Relaxed structures from a DFT study of F on O's site in amorphous In-Ga-Zn oxide (In:Ga:Zn = 2:1:3)

They can include metastable forms and reference structures, such as a clean host or a free molecule. Learned potentials proposed many of the starting structures, and made any amorphous part.

A periodic cell (FGa12In24O89Zn36, charge +1), relaxed in r2SCAN:
162
Lattice="12.6884 0 0 0 12.6884 0 0 0 12.6884" pbc="T T T"
O 4.415 5.445 0.05
Ga 6.189 6.07 0.062
Zn 8.884 10.332 0.129
O 1.441 1.811 0.295
In 5.923 2.675 0.508
O 12.197 12.254 0.533
Ga 1.22 3.616 0.594
F 7.028 0.188 0.726
O 2.199 9.425 0.744
O 4.183 11.922 0.698
O 12.086 3.855 0.779
O 12.089 9.65 0.815
Zn 8.368 4.212 0.916
O 5.62 7.865 0.905
Zn 11.053 5.484 1.019
O 8.822 8.446 1.003
In 0.615 7.99 1.369
Zn 3.868 8.396 1.436
O 9.5 11.62 1.525
In 8.888 1.021 1.582
Ga 3.478 5.479 1.643
O 7.19 5.866 1.665
In 5.918 11.143 1.676
O 10.924 1.519 1.783
O 4.361 2.449 1.754
Ga 11.284 11.102 1.802
Zn 2.854 10.888 1.949
Zn 3.847 0.682 2.043
In 0.464 0.842 1.963
O 7.381 2.571 1.993
O 2.225 4.213 2.011
O 2.578 7.053 2.02
O 11.665 6.881 2.13
Zn 7.174 8.341 2.073
O 9.739 4.437 2.21
Zn 10.205 8.228 2.329
O 4.361 9.828 2.672
O 2.249 12.557 2.783
O 7.255 10.146 2.889
In 11.162 3.171 3.007
O 4.641 5.204 3.101
O 10.658 9.913 3.218
O 5.374 12.598 3.241
Ga 6.355 5.833 3.313
O 12.262 11.99 3.275
Zn 6.593 1.474 3.402
O 0.38 2.43 3.396
Zn 4.205 3.308 3.488
O 8.282 0.489 3.632
O 0.62 8.327 3.6
Zn 1.417 4.048 3.769
Zn 9.233 5.327 3.812
In 8.895 11.098 3.787
O 6.556 7.62 3.945
Zn 2.252 7.241 4.04
O 9.715 7.23 4.023
Zn 5.049 8.89 4.271
In 11.877 6.806 4.389
In 12.598 10.142 4.35
O 11.07 4.794 4.474
O 7.489 5.113 4.578
O 1.115 5.749 4.556
O 5.609 2.531 4.682
Zn 11.655 0.546 4.758
Zn 2.18 12.438 4.805
O 2.733 2.983 4.868
O 10.585 2.227 4.96
O 1.818 10.575 5.085
O 3.698 7.675 5.224
In 5.365 11.981 5.245
In 8.23 7.877 5.305
Zn 8.937 1.104 5.427
O 10.113 12.167 5.354
O 8.415 9.909 5.62
Zn 6.885 3.689 5.676
O 0.645 0.663 5.825
O 4.953 10.064 5.812
O 11.473 9.37 5.916
O 3.686 0.307 5.98
Ga 11.138 3.705 5.966
Ga 1.371 2.355 6.052
In 4.287 2.428 6.335
O 11.953 6.678 6.521
In 2.972 9.594 6.51
Zn 10.146 10.607 6.511
O 6.954 12.281 6.538
O 7.971 2.339 6.622
O 0.177 3.626 6.612
Zn 0.9 5.648 6.556
O 5.242 4.326 6.773
In 4.237 6.467 6.863
O 8.612 7.15 7.168
O 1.408 8.247 7.264
Zn 7.513 10.582 7.286
O 10.295 4.4 7.423
O 2.552 5.428 7.437
Ga 12.423 8.98 7.436
O 2.524 2.266 7.518
Zn 12.562 12.682 7.598
Zn 6.888 1.047 7.822
O 0.112 10.762 7.919
O 11.142 1.259 8.033
Zn 8.742 3.492 8.027
In 10.509 6.504 8.022
O 3.846 8.267 8.088
O 5.064 1.553 8.173
O 9.363 11.158 8.204
In 3.228 0.331 8.32
O 3.172 10.919 8.292
O 5.727 6.351 8.39
Ga 5.631 4.539 8.609
Zn 9.622 0.375 8.676
Zn 2.381 3.933 8.651
O 6.865 9.395 8.685
O 11.412 8.287 8.823
In 7.42 7.375 8.918
Ga 2.22 7.802 8.895
O 1.183 0.154 9.084
O 7.158 3.748 9.114
In 4.867 9.906 9.146
In 11.74 2.963 9.181
O 7.96 0.87 9.474
Ga 1.057 10.989 9.55
O 4.204 4.05 9.719
O 1.017 3.17 9.755
O 9.741 3.284 9.819
O 11.86 5.249 9.813
O 9.172 6.563 9.756
Zn 9.682 10.395 9.873
O 2.123 6.366 10.007
O 1.383 9.081 10.024
Zn 4.835 2.182 10.063
O 5.335 11.696 10.199
O 3.329 1.069 10.458
Zn 10.086 5.005 10.608
O 12.096 10.868 10.671
In 7.955 2.719 10.795
In 11.95 8.736 10.821
In 1.29 1.398 10.871
Ga 0.578 5.768 10.902
O 4.358 8.902 10.905
O 11.812 1.502 11.031
Zn 3.41 5.253 11.077
In 7.113 12.267 11.097
O 9.873 9.109 11.241
O 6.902 7.183 11.33
O 2.052 11.357 11.258
O 9.221 11.781 11.289
O 6.164 1.64 11.392
Zn 2.691 9.446 11.521
Zn 3.896 12.167 11.481
Zn 11.086 12.431 11.487
In 8.93 7.372 11.85
Zn 5.964 8.893 11.908
O 1.712 4.783 11.985
O 12.664 7.179 12.014
O 6.899 4.271 12.205
O 9.66 5.525 12.384
O 9.093 2.323 12.527
O 6.905 10.485 12.455
Zn 0.61 10.864 12.472
Zn 11.053 2.4 12.598

A periodic cell (FGa12In24O89Zn36, charge +1), relaxed in HSE06:
162
Lattice="12.6884 0 0 0 12.6884 0 0 0 12.6884" pbc="T T T"
O 4.418 5.462 0.047
Ga 6.192 6.071 0.057
Zn 8.867 10.338 0.159
O 1.446 1.807 0.312
In 5.944 2.668 0.507
Ga 1.228 3.611 0.601
O 12.215 12.251 0.566
F 7.035 0.181 0.736
O 2.186 9.419 0.741
O 4.199 11.905 0.711
O 12.101 3.857 0.793
Zn 8.374 4.22 0.9
O 5.62 7.864 0.892
O 12.084 9.654 0.885
Zn 11.044 5.481 0.999
O 8.838 8.445 0.982
In 0.613 7.994 1.373
Zn 3.866 8.385 1.428
O 9.517 11.64 1.525
In 8.888 1.03 1.584
Ga 3.481 5.479 1.635
O 7.193 5.876 1.654
In 5.922 11.13 1.689
O 10.912 1.52 1.802
O 4.405 2.422 1.765
Ga 11.289 11.118 1.838
Zn 2.873 10.878 1.95
In 0.477 0.837 1.978
O 7.392 2.561 1.983
O 2.252 4.196 2.008
O 2.574 7.047 2.014
Zn 7.182 8.334 2.048
Zn 3.863 0.663 2.053
O 11.671 6.881 2.11
O 9.748 4.432 2.191
Zn 10.229 8.256 2.312
O 4.37 9.806 2.664
O 2.252 12.546 2.784
O 7.29 10.146 2.856
In 11.161 3.173 3.007
O 4.651 5.207 3.082
O 10.641 9.935 3.244
Ga 6.362 5.831 3.3
O 12.275 11.988 3.3
O 5.383 12.569 3.26
Zn 6.578 1.466 3.388
O 0.372 2.425 3.381
Zn 4.21 3.316 3.482
O 8.28 0.498 3.625
O 0.609 8.325 3.599
Zn 1.425 4.038 3.759
Zn 9.234 5.333 3.793
In 8.889 11.124 3.784
O 6.565 7.619 3.929
Zn 2.249 7.233 4.038
O 9.718 7.237 4.003
Zn 5.035 8.862 4.271
O 11.076 4.795 4.441
In 11.885 6.787 4.351
In 12.595 10.13 4.356
O 7.486 5.086 4.545
O 1.113 5.742 4.539
O 5.595 2.519 4.682
Zn 11.652 0.562 4.764
Zn 2.158 12.426 4.815
O 2.724 2.98 4.872
O 10.591 2.254 4.964
O 1.798 10.565 5.116
O 3.697 7.646 5.236
In 8.237 7.929 5.246
In 5.341 11.975 5.263
Zn 8.943 1.142 5.404
O 10.102 12.197 5.354
O 8.408 9.941 5.599
Zn 6.863 3.688 5.667
O 0.635 0.675 5.84
O 4.931 10.056 5.783
O 11.483 9.417 5.941
O 3.674 0.311 5.97
Ga 11.127 3.745 5.965
Ga 1.361 2.364 6.057
In 4.274 2.415 6.327
Zn 0.886 5.641 6.537
O 11.943 6.69 6.47
In 2.98 9.596 6.519
Zn 10.132 10.636 6.5
O 7.96 2.338 6.619
O 0.168 3.645 6.579
O 6.901 12.267 6.566
O 5.218 4.308 6.776
In 4.211 6.461 6.883
O 8.572 7.237 7.118
O 10.187 4.504 7.32
O 1.412 8.27 7.271
Zn 7.511 10.582 7.286
Ga 12.437 9.012 7.444
O 2.519 2.257 7.51
O 2.527 5.442 7.463
Zn 12.585 0.017 7.625
Zn 6.88 1.052 7.826
In 10.443 6.564 7.907
Zn 8.745 3.495 8.017
O 0.092 10.778 7.971
O 11.159 1.265 8.101
O 3.842 8.262 8.098
O 5.048 1.552 8.168
O 9.354 11.154 8.21
In 3.231 0.332 8.327
O 3.24 10.936 8.254
O 5.735 6.331 8.36
Ga 5.629 4.523 8.601
Zn 9.62 0.365 8.682
Zn 2.38 3.914 8.654
O 6.848 9.389 8.682
O 11.437 8.246 8.795
In 7.4 7.383 8.88
Ga 2.215 7.804 8.897
O 1.206 0.141 9.115
O 7.151 3.733 9.116
In 4.869 9.914 9.15
In 11.758 2.897 9.326
O 7.96 0.871 9.483
Ga 1.019 10.996 9.601
O 4.208 4.046 9.719
O 9.16 6.59 9.688
O 1.054 3.104 9.777
O 9.741 3.298 9.794
O 11.902 5.159 9.88
Zn 9.65 10.394 9.886
O 2.123 6.388 10.032
O 1.377 9.09 10.018
Zn 4.843 2.173 10.065
O 5.362 11.683 10.219
O 3.35 1.045 10.468
Zn 10.084 5.052 10.542
O 12.094 10.841 10.721
In 7.966 2.719 10.787
In 11.943 8.709 10.779
In 1.329 1.366 10.908
Ga 0.592 5.77 10.931
O 4.358 8.932 10.906
O 11.835 1.478 11.083
Zn 3.414 5.253 11.075
In 7.117 12.275 11.109
O 9.888 9.079 11.211
O 6.908 7.18 11.327
O 2.043 11.354 11.281
O 9.214 11.771 11.296
O 6.182 1.646 11.398
Zn 2.677 9.434 11.515
Zn 3.911 12.139 11.487
Zn 11.087 12.407 11.538
In 8.923 7.377 11.83
Zn 5.967 8.892 11.903
O 1.725 4.782 12.001
O 12.677 7.205 12.007
O 6.896 4.266 12.209
O 9.667 5.545 12.342
O 9.098 2.314 12.513
O 6.902 10.489 12.464
Zn 0.601 10.834 12.507
Zn 11.058 2.401 12.634

A periodic cell (FGa12In24O89Zn36, charge -1), relaxed in r2SCAN:
162
Lattice="12.6884 0 0 0 12.6884 0 0 0 12.6884" pbc="T T T"
O 4.363 5.799 0.1
Ga 6.194 6.108 0.072
Zn 8.88 10.365 0.137
O 1.356 1.803 0.273
In 5.579 2.653 0.549
Ga 1.277 3.614 0.549
O 12.211 12.251 0.529
O 4.215 12.02 0.728
F 7.084 0.105 0.805
O 12.124 3.854 0.831
O 2.223 9.419 0.75
O 12.107 9.656 0.837
Zn 8.255 4.152 0.945
O 5.671 7.992 0.921
Zn 11.02 5.453 1.001
O 8.862 8.479 0.982
In 0.629 7.98 1.348
Zn 3.881 8.38 1.432
O 9.514 11.638 1.537
In 8.861 1.058 1.561
Ga 3.496 5.49 1.681
O 7.195 5.973 1.705
In 5.926 11.108 1.682
O 10.914 1.509 1.789
Ga 11.297 11.119 1.801
O 7.223 2.561 1.914
Zn 2.897 10.956 1.923
In 0.489 0.846 1.964
O 2.347 4.101 1.986
Zn 3.961 0.858 2.074
O 11.662 6.869 2.091
O 2.578 7.052 2.076
Zn 7.224 8.289 2.088
O 9.692 4.398 2.179
Zn 10.24 8.255 2.302
O 4.347 9.841 2.67
O 2.314 12.63 2.763
O 7.284 10.108 2.889
In 11.169 3.18 2.985
O 4.68 5.032 3.073
O 10.667 9.93 3.22
Zn 4.196 3.04 3.311
Ga 6.333 5.798 3.336
O 12.285 12.001 3.271
O 5.405 12.532 3.273
Zn 6.569 1.449 3.374
O 0.373 2.424 3.402
O 8.29 0.531 3.62
O 0.591 8.327 3.598
Zn 1.469 4.019 3.738
Zn 9.216 5.339 3.765
In 8.894 11.123 3.763
O 9.699 7.243 3.987
O 6.524 7.592 3.998
Zn 2.226 7.255 4.064
Zn 5.051 8.921 4.264
In 12.602 10.151 4.345
O 11.036 4.796 4.446
In 11.861 6.793 4.353
O 1.087 5.73 4.472
O 7.5 5.071 4.558
Zn 11.657 0.57 4.743
O 5.6 2.468 4.704
O 2.724 2.937 4.845
Zn 2.19 12.478 4.777
O 10.57 2.236 4.947
O 1.821 10.605 5.062
O 3.695 7.704 5.199
In 8.231 7.898 5.295
In 5.359 12.022 5.29
O 10.11 12.181 5.334
Zn 8.927 1.117 5.431
O 8.407 9.932 5.613
Zn 6.889 3.644 5.651
O 0.633 0.669 5.822
O 4.948 10.084 5.826
O 11.457 9.389 5.904
O 3.662 0.319 6.008
Ga 11.106 3.715 5.955
Ga 1.36 2.366 6.06
In 4.255 2.507 6.356
Zn 0.895 5.631 6.488
O 11.949 6.657 6.482
In 2.962 9.616 6.497
Zn 10.132 10.627 6.498
O 7.976 2.329 6.644
O 0.149 3.641 6.574
O 6.947 12.3 6.58
O 5.302 4.351 6.731
In 4.266 6.479 6.825
O 2.606 5.34 7.19
O 8.646 7.191 7.156
O 1.395 8.266 7.19
Zn 7.505 10.596 7.293
O 10.243 4.413 7.396
Ga 12.418 8.999 7.412
O 2.486 2.313 7.531
Zn 12.56 0.002 7.599
Zn 6.823 1.077 7.868
O 0.117 10.764 7.914
O 11.143 1.279 8.032
In 10.522 6.483 8.013
Zn 8.727 3.471 8.06
O 3.814 8.256 8.069
O 5.038 1.643 8.194
O 9.367 11.179 8.196
In 3.246 0.373 8.292
O 5.761 6.364 8.326
O 3.126 10.926 8.301
Ga 5.636 4.538 8.581
Zn 9.604 0.417 8.656
Zn 2.351 4.096 8.669
O 6.85 9.387 8.66
Ga 2.168 7.769 8.835
O 11.436 8.264 8.79
In 7.43 7.376 8.903
O 1.162 0.164 9.075
In 4.843 9.89 9.132
In 11.735 2.949 9.242
O 7.182 3.839 9.164
O 7.961 0.883 9.463
Ga 1.13 10.993 9.52
O 4.164 4.117 9.596
O 1.941 6.211 9.703
O 9.177 6.576 9.743
O 1.027 3.206 9.784
O 9.71 3.247 9.837
O 11.795 5.213 9.824
Zn 9.658 10.437 9.875
O 1.402 9.057 9.989
O 5.355 11.644 10.196
O 3.316 0.925 10.369
Zn 4.66 2.29 10.369
Zn 10.017 4.982 10.605
O 12.139 10.877 10.662
Ga 0.566 5.782 10.845
In 11.96 8.758 10.771
In 1.341 1.415 10.855
In 7.884 2.751 10.856
O 4.362 8.892 10.892
O 11.829 1.513 11.033
In 7.109 12.299 11.098
O 9.888 9.126 11.204
O 6.921 7.21 11.331
O 2.082 11.306 11.26
O 9.242 11.801 11.3
O 6.233 1.569 11.448
Zn 3.515 4.763 11.353
Zn 2.688 9.393 11.516
Zn 3.928 12.133 11.489
Zn 11.117 12.435 11.472
In 8.947 7.397 11.836
Zn 5.971 8.918 11.887
O 1.666 4.918 12.04
O 12.683 7.221 11.964
O 3.91 3.023 12.136
O 6.805 4.29 12.283
O 9.636 5.541 12.376
O 6.919 10.503 12.433
O 9.118 2.369 12.545
Zn 0.621 10.857 12.462
Zn 11.083 2.401 12.617

A periodic cell (FGa12In24O89Zn36, charge -1), relaxed in HSE06:
162
Lattice="12.6884 0 0 0 12.6884 0 0 0 12.6884" pbc="T T T"
O 4.375 5.787 0.104
Ga 6.2 6.106 0.062
Zn 8.853 10.38 0.176
O 1.359 1.801 0.292
In 5.602 2.658 0.536
Ga 1.274 3.611 0.566
O 12.228 12.244 0.563
O 2.208 9.412 0.742
O 4.226 11.997 0.737
F 7.091 0.1 0.826
O 12.128 3.856 0.848
Zn 8.256 4.15 0.937
O 5.67 7.983 0.905
O 12.099 9.655 0.906
Zn 11.009 5.454 0.982
O 8.874 8.483 0.958
In 0.63 7.982 1.352
Zn 3.88 8.373 1.418
O 9.53 11.66 1.545
In 8.856 1.072 1.564
Ga 3.497 5.489 1.676
O 7.197 5.974 1.69
In 5.926 11.105 1.697
O 10.899 1.51 1.808
Ga 11.301 11.133 1.837
O 7.226 2.558 1.904
Zn 2.915 10.944 1.926
In 0.501 0.839 1.98
O 2.35 4.106 1.988
Zn 3.961 0.841 2.076
O 11.668 6.871 2.072
O 2.578 7.049 2.067
Zn 7.228 8.291 2.058
O 9.699 4.398 2.162
Zn 10.264 8.284 2.281
O 4.356 9.818 2.66
O 2.309 12.612 2.766
O 7.317 10.115 2.856
In 11.169 3.184 2.98
O 4.686 5.048 3.063
O 10.65 9.949 3.246
Zn 4.212 3.06 3.319
Ga 6.341 5.802 3.32
O 12.295 11.998 3.296
O 5.409 12.504 3.295
Zn 6.546 1.439 3.359
O 0.364 2.417 3.389
O 8.283 0.544 3.612
O 0.583 8.324 3.596
Zn 1.475 4.006 3.736
Zn 9.215 5.346 3.748
In 8.888 11.152 3.758
O 9.702 7.252 3.964
O 6.535 7.596 3.974
Zn 2.226 7.246 4.059
In 11.868 6.776 4.312
Zn 5.034 8.891 4.264
In 12.6 10.138 4.348
O 11.041 4.798 4.413
O 7.495 5.051 4.528
O 1.086 5.724 4.459
Zn 11.655 0.588 4.748
O 5.594 2.459 4.709
Zn 2.171 12.464 4.788
O 10.576 2.264 4.948
O 2.715 2.936 4.859
O 1.801 10.594 5.091
O 3.697 7.67 5.21
In 8.237 7.953 5.23
In 5.337 12.011 5.307
O 10.098 12.214 5.33
Zn 8.931 1.158 5.405
Zn 6.867 3.65 5.648
O 8.401 9.966 5.591
O 0.624 0.681 5.838
O 4.928 10.073 5.795
Ga 11.098 3.754 5.948
O 11.469 9.437 5.927
O 3.652 0.318 6
Ga 1.354 2.374 6.07
In 4.249 2.481 6.35
O 11.932 6.667 6.428
O 0.14 3.655 6.547
Zn 0.878 5.626 6.47
In 2.973 9.618 6.507
Zn 10.12 10.659 6.484
O 7.97 2.333 6.642
O 6.896 12.284 6.607
O 5.273 4.332 6.735
In 4.239 6.469 6.847
O 8.6 7.269 7.099
O 2.574 5.367 7.233
O 1.398 8.29 7.197
O 10.158 4.504 7.307
Zn 7.508 10.596 7.295
Ga 12.434 9.036 7.42
O 2.485 2.299 7.527
Zn 12.586 0.031 7.626
Zn 6.823 1.081 7.872
In 10.452 6.55 7.894
O 0.094 10.784 7.967
O 11.162 1.29 8.096
Zn 8.738 3.479 8.051
O 3.811 8.25 8.076
O 5.026 1.631 8.184
O 9.364 11.175 8.202
In 3.252 0.367 8.301
O 5.766 6.34 8.302
O 3.201 10.939 8.258
Ga 5.634 4.517 8.575
Zn 9.609 0.408 8.662
Zn 2.36 4.065 8.673
O 6.833 9.38 8.654
Ga 2.163 7.772 8.834
O 11.459 8.228 8.758
In 7.409 7.382 8.861
O 1.183 0.151 9.109
In 4.846 9.897 9.133
O 7.176 3.816 9.158
In 11.755 2.904 9.361
O 7.967 0.879 9.471
O 4.172 4.106 9.598
Ga 1.073 11.003 9.58
O 1.948 6.241 9.741
O 9.164 6.594 9.666
O 1.063 3.146 9.802
O 9.714 3.262 9.818
O 11.841 5.127 9.898
Zn 9.649 10.437 9.889
O 1.391 9.07 9.978
O 5.382 11.628 10.215
O 3.335 0.9 10.377
Zn 4.669 2.276 10.378
Zn 10.021 5.029 10.542
In 11.958 8.722 10.731
O 12.125 10.846 10.71
In 7.901 2.748 10.845
In 1.38 1.393 10.892
Ga 0.585 5.781 10.873
O 4.361 8.924 10.892
O 11.848 1.487 11.083
In 7.115 12.304 11.105
O 9.91 9.083 11.161
O 6.927 7.209 11.324
O 2.066 11.3 11.282
O 9.236 11.784 11.312
Zn 3.524 4.745 11.362
O 6.263 1.569 11.453
Zn 2.672 9.381 11.504
Zn 3.939 12.101 11.492
Zn 11.117 12.413 11.527
In 8.939 7.404 11.814
Zn 5.973 8.918 11.881
O 0.018 7.243 11.963
O 3.933 3.006 12.139
O 1.677 4.904 12.057
O 6.815 4.291 12.274
O 9.651 5.57 12.332
O 6.91 10.511 12.443
O 9.122 2.36 12.535
Zn 0.611 10.823 12.501
Zn 11.086 2.4 12.649

A periodic cell (Ga12In24O90Zn36), relaxed in r2SCAN:
162
Lattice="12.6884 0 0 0 12.6884 0 0 0 12.6884" pbc="T T T"
O 4.386 5.52 0.033
Ga 6.198 5.993 0.086
Zn 8.854 10.317 0.161
O 1.584 1.754 0.365
In 6.093 2.367 0.572
Ga 1.239 3.591 0.584
O 4.116 12.024 0.648
O 12.205 12.218 0.564
O 6.99 0.3 0.676
O 12.108 3.804 0.723
O 2.197 9.467 0.763
O 12.087 9.614 0.817
O 5.615 7.828 0.948
Zn 8.346 4.181 0.98
Zn 11.101 5.449 1.026
O 8.815 8.433 1.041
Zn 3.327 0.974 1.428
In 0.637 7.986 1.392
Zn 3.878 8.434 1.459
In 8.832 0.946 1.57
Ga 3.503 5.48 1.647
O 9.518 11.561 1.553
O 4.381 2.495 1.66
O 7.206 5.84 1.688
In 5.945 11.368 1.683
O 10.879 1.501 1.787
Ga 11.286 11.041 1.824
In 0.347 0.835 2.007
O 2.219 4.23 1.993
O 2.594 7.063 2.028
Zn 2.927 10.981 1.975
O 7.46 2.623 2.143
O 11.688 6.858 2.142
Zn 7.127 8.437 2.071
O 9.777 4.453 2.213
Zn 10.205 8.192 2.346
O 4.385 9.885 2.654
O 2.207 12.639 2.721
O 7.216 10.202 2.903
In 11.095 3.126 3.055
O 4.643 5.188 3.112
Ga 6.349 5.852 3.316
O 10.673 9.868 3.252
O 12.226 11.966 3.314
O 5.392 12.619 3.335
Zn 6.613 1.436 3.449
O 0.347 2.46 3.381
Zn 4.259 3.237 3.428
O 0.627 8.318 3.624
O 8.319 0.448 3.675
Zn 1.434 4.043 3.757
Zn 9.225 5.326 3.806
In 8.896 11.06 3.812
Zn 2.267 7.237 4.046
O 9.729 7.216 4.048
O 6.551 7.64 3.951
Zn 5.071 8.948 4.252
In 11.88 6.787 4.402
In 12.621 10.132 4.383
O 11.046 4.774 4.507
O 7.492 5.174 4.616
O 1.121 5.741 4.55
O 5.635 2.561 4.691
Zn 2.239 12.471 4.733
Zn 11.636 0.497 4.826
O 2.744 2.949 4.827
O 10.584 2.192 5.002
O 1.854 10.605 5.071
O 3.71 7.701 5.217
In 8.217 7.821 5.327
In 5.401 11.977 5.274
O 10.108 12.129 5.42
Zn 8.913 1.061 5.473
O 8.421 9.858 5.646
Zn 6.906 3.709 5.678
O 0.662 0.646 5.815
O 4.985 10.057 5.844
O 11.495 9.348 5.942
O 3.693 0.301 5.993
Ga 1.392 2.336 6.027
Ga 11.157 3.679 5.984
In 4.303 2.438 6.314
Zn 0.915 5.633 6.548
O 11.966 6.65 6.536
In 2.994 9.613 6.514
Zn 10.145 10.553 6.546
O 7.97 2.345 6.64
O 0.209 3.614 6.585
O 6.982 12.276 6.59
O 5.246 4.347 6.762
In 4.247 6.487 6.851
O 8.643 7.097 7.187
O 1.431 8.254 7.266
Zn 7.523 10.563 7.306
O 2.567 5.434 7.424
O 2.539 2.276 7.498
O 10.365 4.336 7.489
Ga 12.442 8.967 7.465
Zn 12.576 12.668 7.597
Zn 6.896 1.028 7.889
O 0.125 10.748 7.937
Zn 8.762 3.465 8.046
O 11.152 1.228 8.059
In 10.544 6.473 8.059
O 3.863 8.274 8.095
O 5.071 1.575 8.156
O 9.367 11.127 8.233
In 3.239 0.33 8.284
O 3.216 10.919 8.299
O 5.735 6.37 8.377
Zn 2.374 3.937 8.635
Ga 5.638 4.556 8.59
Zn 9.63 0.345 8.717
O 6.903 9.359 8.703
In 7.447 7.338 8.939
Ga 2.24 7.812 8.903
O 11.452 8.254 8.851
O 1.2 0.139 9.067
O 7.193 3.838 9.115
In 11.731 2.964 9.169
In 4.91 9.902 9.163
O 7.992 0.888 9.509
Ga 1.065 10.981 9.571
O 1.012 3.134 9.722
O 4.192 4.084 9.683
O 11.872 5.248 9.819
O 9.196 6.551 9.785
O 9.755 3.275 9.859
Zn 9.575 10.363 9.913
Zn 4.789 2.229 10.038
O 2.128 6.363 9.999
O 1.404 9.077 10.038
O 5.406 11.69 10.2
O 3.324 1.065 10.436
Zn 10.107 4.996 10.644
O 12.138 10.854 10.714
In 7.926 2.774 10.806
In 1.298 1.373 10.854
Ga 0.592 5.766 10.905
In 11.947 8.737 10.854
O 4.369 8.904 10.918
O 11.85 1.469 11.079
Zn 3.425 5.262 11.073
In 7.112 12.332 11.248
O 6.131 1.698 11.279
O 9.865 9.08 11.259
O 2.067 11.367 11.252
O 9.239 11.761 11.315
O 6.9 7.135 11.36
Zn 3.93 12.129 11.404
Zn 2.705 9.445 11.542
Zn 11.098 12.391 11.512
O 1.719 4.716 11.935
In 8.918 7.352 11.897
O 0.007 7.171 12.027
Zn 5.958 8.853 11.957
O 6.886 4.199 12.277
O 9.691 5.523 12.411
O 9.064 2.338 12.542
O 6.894 10.439 12.494
Zn 0.655 10.849 12.515
Zn 10.998 2.392 12.59
